Relaxed structures: In0.9375Ga0.0625As/AlAs0.75Sb0.25 on In0.75Al0.25As(001)

Each layer is strained to the substrate's lattice, and an alloy is one quasirandom cell.

Bulk AlAs0.75Sb0.25, strained in its (001) plane (16 Al, 12 As and 4 Sb atoms), relaxed in r2SCAN+rVV10:
32
Lattice="8.4584 0 0 0 8.4584 0 0 0 11.184" pbc="T T T"
Al 0.113 4.216 0.622
Al 4.111 4.231 0.649
Al 0.027 0.016 0.697
Al 4.203 -0.001 0.72
As 2.098 0.014 2.065
As 6.363 0.021 2.059
As 2.095 4.212 2.075
Sb 6.358 4.219 2.071
Al 2.104 2.103 3.439
Al 2.026 6.35 3.364
Al 6.458 6.452 3.49
Al 6.351 2.018 3.56
As 4.176 2.094 4.849
As 0.051 2.096 4.861
As 0.065 6.362 4.871
Sb 4.191 6.357 4.865
Al 0.125 0.008 6.236
Al 0.107 4.221 6.214
Al 4.102 0.103 6.314
Al 4.118 4.12 6.289
As 2.093 0.018 7.73
Sb 6.359 0.017 7.708
As 2.095 4.21 7.723
Sb 6.358 4.211 7.706
Al 2.096 2.099 9.097
Al 2.113 6.359 9.073
Al 6.356 2.115 9.283
Al 6.34 6.342 9.253
As 0.052 2.099 10.516
As 4.175 2.099 10.52
As 0.05 6.36 10.512
As 4.175 6.36 10.516

A superlattice of the two layers (24 Al, 42 As, 1 Ga, 23 In and 6 Sb atoms), relaxed in r2SCAN:
96
Lattice="8.4584 0 0 0 8.4584 0 0 0 35.2141" pbc="T T T"
In 0.032 0.017 0.715
In 8.457 4.211 0.662
In 4.199 0.094 0.812
In 4.233 4.124 0.755
As 2.088 0.037 2.34
As 6.371 0.025 2.271
As 2.091 4.19 2.27
As 6.372 4.2 2.261
In 6.375 2.114 3.849
In 2.115 6.324 3.805
In 6.347 6.34 3.785
In 2.088 2.134 3.91
As 4.238 6.338 5.343
As 8.453 6.338 5.35
As 4.259 2.119 5.402
As 8.432 2.119 5.459
In 4.26 4.254 6.933
In 4.257 8.433 6.926
In 8.436 8.419 6.946
In 8.433 4.268 6.954
As 2.122 4.234 8.446
As 2.122 8.454 8.445
As 6.341 4.333 8.541
As 6.342 8.355 8.539
In 2.117 2.115 9.984
In 6.345 2.117 9.981
In 2.118 6.344 9.989
Ga 6.343 6.341 9.984
As 4.334 6.339 11.427
As 8.357 6.34 11.429
As 4.234 2.121 11.525
As 8.457 2.121 11.525
In 4.251 4.26 13.037
In 8.438 4.258 13.044
In 4.268 8.43 13.015
In 8.421 8.433 13.022
As 2.12 8.429 14.513
As 6.34 4.241 14.619
As 2.12 4.26 14.574
As 6.339 8.449 14.615
In 2.131 2.084 16.06
In 6.329 2.116 16.148
In 2.116 6.378 16.13
In 6.341 6.345 16.18
As 0.03 2.094 17.642
As 4.2 2.095 17.701
As 0.019 6.367 17.719
As 4.208 6.366 17.729
Al 0.094 4.199 18.944
Al 0.005 0.034 19.029
Al 4.129 4.225 18.992
Al 4.225 0.007 19.072
As 2.093 0.023 20.382
As 6.369 0.03 20.42
As 2.089 4.205 20.387
Sb 6.363 4.21 20.423
Al 2.022 6.35 21.677
Al 2.102 2.104 21.766
Al 6.465 6.452 21.828
Al 6.354 2.019 21.913
As 0.056 2.097 23.198
As 4.17 2.094 23.182
As 0.072 6.361 23.199
Sb 4.187 6.356 23.184
Al 0.109 4.222 24.543
Al 0.126 0.007 24.564
Al 4.098 0.1 24.638
Al 4.114 4.122 24.613
Sb 6.356 0.015 26.033
As 2.095 4.212 26.044
Sb 6.356 4.212 26.03
As 2.093 0.017 26.053
Al 2.096 2.1 27.412
Al 2.112 6.358 27.39
Al 6.356 2.116 27.607
Al 6.339 6.341 27.578
As 0.059 2.1 28.835
As 4.167 2.101 28.836
As 0.056 6.358 28.827
As 4.167 6.358 28.83
Al 0.122 4.217 30.127
Al 4.098 4.232 30.149
Al 0.036 0.014 30.192
Al 4.189 8.456 30.212
As 6.358 0.019 31.518
Sb 6.352 4.222 31.546
As 2.098 0.01 31.583
As 2.095 4.214 31.598
Al 2.021 6.352 32.9
Al 6.342 2.009 33.011
Al 2.11 2.099 32.964
Al 6.449 6.462 32.952
As 0.01 2.088 34.308
As 4.215 2.082 34.315
As 0.02 6.37 34.338
Sb 4.219 6.365 34.356
